Relaxed structures: P63/mmc Zn(0001) on Fm-3m Au(111)

9 cells of Zn(0001) on 7 of Au(111), with [1-210] along [2-31]; the film is strained by −2.4% and −2.4% in the plane and +5.3% along its normal. The learned potential PET-MAD placed the film on the substrate, for up to three pairs of terminations. DFT then relaxed up to 6 Å on each side of the interface, with the rest of the substrate held and the rest of the film rigid, and the same atoms of each slab alone.

The strained slab of P63/mmc Zn(0001) alone (Zn45), relaxed in r2SCAN+rVV10:
45
Lattice="-1.4537 7.5535 0 -5.8147 -5.0357 0 0 0 23.04" pbc="T T F"
Zn -5.777 -3.993 6.619
Zn -3.839 -2.315 6.619
Zn -6.261 -1.475 6.619
Zn -1.9 -0.636 6.619
Zn -4.323 0.203 6.619
Zn -6.746 1.043 6.619
Zn -2.385 1.882 6.619
Zn -4.808 2.721 6.619
Zn -2.869 4.4 6.619
Zn -5.282 -2.6 9.099
Zn -3.344 -0.921 9.099
Zn -5.767 -0.082 9.099
Zn -1.406 0.758 9.099
Zn -3.829 1.597 9.099
Zn -6.252 2.436 9.099
Zn -1.89 3.275 9.099
Zn -4.313 4.115 9.099
Zn -2.375 5.793 9.099
Zn -5.768 -3.998 11.507
Zn -3.83 -2.32 11.507
Zn -6.253 -1.48 11.507
Zn -1.892 -0.641 11.507
Zn -4.315 0.198 11.507
Zn -6.737 1.038 11.507
Zn -2.376 1.877 11.507
Zn -4.799 2.716 11.507
Zn -2.861 4.395 11.507
Zn -5.293 -2.61 13.937
Zn -3.354 -0.931 13.937
Zn -5.777 -0.092 13.937
Zn -1.416 0.747 13.937
Zn -3.839 1.587 13.937
Zn -6.262 2.426 13.937
Zn -1.901 3.265 13.937
Zn -4.324 4.105 13.937
Zn -2.385 5.783 13.937
Zn -5.774 -4.008 16.421
Zn -3.836 -2.329 16.421
Zn -6.259 -1.49 16.421
Zn -1.898 -0.651 16.421
Zn -4.321 0.188 16.421
Zn -6.744 1.028 16.421
Zn -2.382 1.867 16.421
Zn -4.805 2.706 16.421
Zn -2.867 4.385 16.421
